Relaxed surfaces of Ba5Bi5O13 (C2)

Miller indices refer to the conventional cell with roughly a = 11.1 Å, b = 6.2 Å, c = 25.6 Å, beta = 100.7°. A slab's termination, or an adsorbate's site, needn't be the most stable one. Unless it was free, the lattice is the bulk crystal's, which may come from another functional.

A (103) slab (60 Ba, 60 Bi and 156 O atoms), relaxed in r2SCAN+rVV10 with the first 98 atoms held:
276
Lattice="6.0086 0 0 0 45.4476 0 0 0 33.8307" pbc="T T F"
O 0.831 0.46 13.884
O 2.096 18.815 13.904
O 5.101 23.633 13.943
O 0.824 42.111 13.867
O 3.829 0.338 13.98
O 3.835 41.989 13.963
O 1.364 5.736 14.123
O 4.316 32.851 14.071
O 4.279 9.815 14.252
O 2.078 14.8 14.264
O 5.22 19.358 14.265
O 5.376 2.865 15.009
O 0.07 30.344 15.135
O 5.476 39.564 15.139
O 1.004 25.836 15.193
Bi 0.68 27.997 15.174
Ba 2.765 7.694 15.344
O 0.218 12.08 15.284
Ba 3.802 21.459 15.317
Bi 5.995 37.132 15.338
Bi 5.442 0.814 15.419
Bi 5.592 5.43 15.353
Ba 3.1 12.282 15.449
Bi 0.212 14.604 15.41
Bi 0.762 23.537 15.419
Ba 3.413 30.253 15.384
Bi 0.212 32.471 15.428
Ba 3.1 34.793 15.39
Ba 2.419 43.997 15.354
Ba 2.419 3.078 15.484
Bi 5.995 9.943 15.5
Ba 3.413 16.822 15.455
Ba 3.802 25.616 15.521
Ba 2.765 39.381 15.495
Bi 5.592 41.645 15.486
O 1.004 21.239 15.646
O 0.218 34.995 15.554
O 5.476 7.511 15.7
O 0.07 16.731 15.703
Bi 0.68 19.078 15.664
O 5.376 44.21 15.829
O 5.22 27.717 16.574
O 2.078 32.275 16.574
O 4.279 37.26 16.586
O 1.364 41.339 16.716
O 4.316 14.223 16.767
O 3.829 1.289 16.859
O 3.835 5.086 16.876
O 5.101 23.442 16.896
O 2.096 28.26 16.935
O 0.831 1.168 16.955
O 0.824 4.964 16.972
O 4.368 10.363 17.115
O 1.312 37.478 17.063
O 1.275 14.441 17.244
O 5.082 19.426 17.256
O 2.216 23.984 17.257
O 2.371 7.492 18.001
O 3.075 34.97 18.127
O 2.472 44.19 18.131
O 4.008 30.463 18.185
Bi 3.684 32.623 18.166
Ba 5.423 3.176 18.346
Bi 2.587 10.056 18.345
Ba 5.769 12.32 18.336
O 3.223 16.706 18.276
Ba 0.798 26.085 18.309
Bi 2.99 41.759 18.33
Bi 2.438 5.44 18.411
Ba 0.096 16.908 18.441
Bi 3.216 19.23 18.402
Ba 0.409 21.448 18.447
Bi 3.767 28.164 18.411
Ba 0.409 34.879 18.376
Bi 3.216 37.098 18.42
Ba 0.096 39.42 18.382
Bi 2.587 0.824 18.478
Ba 5.423 7.704 18.476
Bi 2.99 14.569 18.492
Ba 0.798 30.243 18.513
O 3.223 39.621 18.546
Ba 5.769 44.007 18.487
O 4.008 25.865 18.638
O 2.472 12.138 18.692
O 3.075 21.357 18.695
Bi 3.684 23.704 18.656
O 2.371 3.388 18.821
O 2.216 32.343 19.566
O 5.082 36.901 19.566
O 1.275 41.886 19.578
O 4.368 0.517 19.708
O 1.312 18.85 19.759
O 3.835 5.794 19.947
O 0.824 5.915 19.851
O 0.831 9.712 19.868
O 2.096 28.068 19.888
O 5.101 32.886 19.927
O 3.829 9.59 19.964
O 2.133 5.271 8.434
O 1.801 37.179 8.398
O 1.743 41.662 8.353
O 4.417 14.292 8.524
O 3.609 0.653 8.636
O 3.895 9.808 9.066
Bi 0.44 23.373 9.193
Bi 5.964 32.721 9.213
Bi 5.926 37.215 9.217
Bi 5.872 41.6 9.165
Bi 5.531 0.6 9.315
Bi 0.237 5.205 9.296
Bi 0.324 14.253 9.3
Bi 0.611 18.822 9.281
Bi 0.118 28.029 9.321
Ba 2.963 3.101 9.444
Bi 5.918 9.753 9.429
Ba 2.692 39.435 9.385
Ba 2.757 43.687 9.423
O 4.402 23.492 9.517
O 5.878 39.397 9.503
Ba 3.152 7.27 9.567
Ba 3.318 12.29 9.632
Ba 3.535 21.064 9.617
O 0.394 25.73 9.63
Ba 3.171 25.736 9.629
O 5.894 30.179 9.561
O 5.914 34.804 9.636
Ba 2.823 35.232 9.554
O 0.32 3.064 9.683
Ba 3.537 16.364 9.684
O 0.708 16.721 9.652
O 0.259 21.236 9.687
O 1.947 32.604 9.738
O 5.687 43.929 9.698
O 0.161 7.601 9.797
O 0.453 12.13 9.769
Ba 3.176 30.34 9.782
O 4.667 18.78 9.936
O 4.456 27.899 10.649
O 1.678 28.168 10.672
O 4.325 5.03 10.894
O 3.848 41.449 10.936
O 1.504 23.445 11.035
O 3.814 37.464 10.958
O 1.761 19.015 11.071
O 5.027 32.485 11.09
O 0.766 41.568 11.128
O 1.315 5.378 11.248
O 2.309 14.528 11.188
O 5.401 14.475 11.21
O 0.799 37.129 11.16
O 4.719 0.9 11.274
O 5.446 9.954 11.494
O 2.463 43.819 12.128
O 3.683 21.187 12.229
O 3.243 25.716 12.211
O 2.773 34.894 12.249
Ba 5.478 39.441 12.226
Bi 2.651 0.75 12.346
Ba 5.818 3.061 12.282
Ba 0.744 16.627 12.299
Bi 3.585 23.452 12.266
Ba 0.423 25.61 12.311
Ba 0.096 30.383 12.297
Ba 5.807 34.881 12.348
O 3.278 7.527 12.396
Ba 0.107 7.561 12.42
Bi 3.271 9.845 12.412
Ba 0.443 12.151 12.432
Ba 0.713 21.146 12.447
O 3.331 30.201 12.431
Bi 3.05 32.683 12.379
Bi 2.448 41.686 12.427
Ba 5.461 43.833 12.394
Bi 2.962 5.259 12.527
Bi 3.659 18.911 12.467
Bi 3.283 27.946 12.472
Bi 2.606 37.154 12.547
O 3.293 12.108 12.557
O 3.842 16.646 12.58
O 2.624 2.952 12.654
Bi 3.681 14.415 12.682
O 2.347 39.584 12.814
O 5.11 27.785 13.561
O 1.231 32.659 13.658
O 2.259 23.19 13.82
O 4.411 36.822 13.824
O 1.481 9.662 13.851
O 1.407 14.879 20.007
O 5.263 28.511 20.01
O 4.485 42.039 19.98
O 4.235 19.042 20.173
O 2.106 23.916 20.27
O 5.351 12.117 21.017
Bi 0.677 37.286 21.149
O 5.628 3.301 21.177
Bi 5.967 0.995 21.303
Bi 5.61 14.547 21.284
O 0.837 35.055 21.25
O 0.288 39.593 21.273
Ba 2.457 7.868 21.436
Bi 5.452 10.015 21.404
O 0.326 21.5 21.4
Bi 0.278 23.755 21.359
Ba 3.718 30.555 21.383
Bi 0.655 32.791 21.364
Ba 3.448 39.55 21.399
Bi 0.266 41.856 21.419
Ba 3.112 44.141 21.411
O 0.273 44.174 21.434
Ba 2.813 3.193 21.549
Bi 5.655 5.504 21.485
Ba 2.802 16.82 21.482
Bi 0.045 19.018 21.451
Ba 3.101 21.318 21.533
Ba 3.427 26.092 21.519
Ba 3.748 35.074 21.532
Ba 2.474 12.26 21.605
O 5.778 16.807 21.582
O 0.239 25.985 21.619
Bi 0.581 28.249 21.565
O 0.679 30.514 21.601
O 5.468 7.882 21.703
O 2.442 41.747 22.337
O 4.32 0.876 22.582
O 1.715 5.353 22.557
O 2.397 37.226 22.621
O 5.314 37.173 22.643
O 3.77 10.133 22.702
O 3.803 14.572 22.67
O 2.023 19.216 22.74
O 4.508 28.256 22.796
O 4.765 32.686 22.759
O 1.32 1.224 22.937
O 0.844 10.252 22.894
O 0.809 14.238 22.873
O 4.682 23.533 23.159
O 1.452 23.802 23.182
O 1.662 32.921 23.895
Ba 0.172 21.361 24.049
O 3.165 44.1 24.034
O 3.324 3.189 24.147
O 2.683 7.772 24.133
O 4.951 19.097 24.093
O 3.263 30.465 24.143
Ba 0.533 35.337 24.146
O 3.458 39.571 24.062
O 2.91 16.897 24.194
Ba 0.167 25.965 24.202
O 3.398 25.971 24.2
Ba 0.531 30.637 24.214
O 3.712 34.98 24.178
Ba 0.314 39.411 24.199
O 2.874 12.304 24.327
Ba 5.828 16.469 24.277
O 2.889 21.522 24.269
O 1.398 28.209 24.314
Ba 0.148 44.431 24.264
Ba 5.968 3.152 24.387
Ba 5.761 8.014 24.408
Ba 5.696 12.266 24.446
Bi 2.914 41.948 24.402
Bi 3.241 1.049 24.535
Bi 2.526 5.653 24.516
Bi 3.123 23.672 24.509
Bi 3.615 32.879 24.55
Bi 3.329 37.448 24.531
Bi 2.921 14.486 24.614
Bi 2.959 18.98 24.617
Bi 3.444 28.329 24.638
Bi 2.868 10.101 24.666
O 0.891 41.893 24.765
O 0.605 5.6 25.195
O 1.412 37.409 25.307
O 5.137 0.983 25.396
O 4.806 14.522 25.432
O 4.748 10.039 25.477
